Monoclinic InGaAlS3 from first principles

InGaAlS3 was derived from Ga2AlTe3 (C2/m; itself a constructed crystal) by replacing 50% of the Ga by In in an ordered pattern, then replacing Te by S.

VASP relaxed the cell in r2SCAN+D3(BJ), with PBE PAW potentials (Al, S, Ga_d, In_d), a 450 eV cutoff, Gaussian smearing of 0.02 eV. That geometry also served for the hybrid HSE06+D3(BJ) (VASP). A copy was also relaxed with rev-vdW-DF2 (VASP).

Computing times, on virtual CPUs of a shared AMD EPYC server
Method | k-points | One run
r2SCAN+D3(BJ) (VASP) | 6×6×3 | not given
r2SCAN+D3(BJ) (GPAW) | 6×6×3 | 30 min on 8 CPUs
rev-vdW-DF2 (VASP) | 6×6×3 | not given
HSE06+D3(BJ) (VASP) | 4×4×2 | not given
One run is the wall time to compute the 12-atom cell from scratch, at fixed geometry with those k-points, plus any analysis of its bands, orbitals and charges, which differs between methods.

The formation energy's elemental references include the S8 molecule.

The crystal is monoclinic (Cm). Its primitive cell in extended XYZ format, in Å:
12
Lattice="0.843 -3.5629 0 7.4251 3.6379 0.0349 -2.1036 -0.4977 9.4117" pbc="T T T"
Al 3.913 -0.955 2.701
Al 2.307 0.546 6.807
In 5.406 -0.602 8.512
In 1.759 -1.465 4.08
Ga 0.989 0.234 0.955
Ga 4.301 1.018 5.383
S 6.039 -0.452 6.064
S -0.034 -0.008 3.019
S 1.379 -1.555 6.606
S 4.769 1.128 3.03
S 2.862 -1.204 0.695
S 3.296 0.78 8.828

Method | Band gap (eV) | Formation energy (eV/atom) | Volume per atom (Å³) | Harmonic-mean electron mass (m_e)
r2SCAN+D3(BJ) | 1.91 | −0.841 | 23.18 | n/a
HSE06+D3(BJ) | 2.39 | n/a | n/a | n/a
rev-vdW-DF2 | 1.42 | −0.756 | 23.32 | 0.380

In r2SCAN+D3(BJ) the gap is indirect.

At 0 K, the machine-learned potential PET-OMat-S+D3(BJ) finds no imaginary vibration in a supercell of 24 atoms.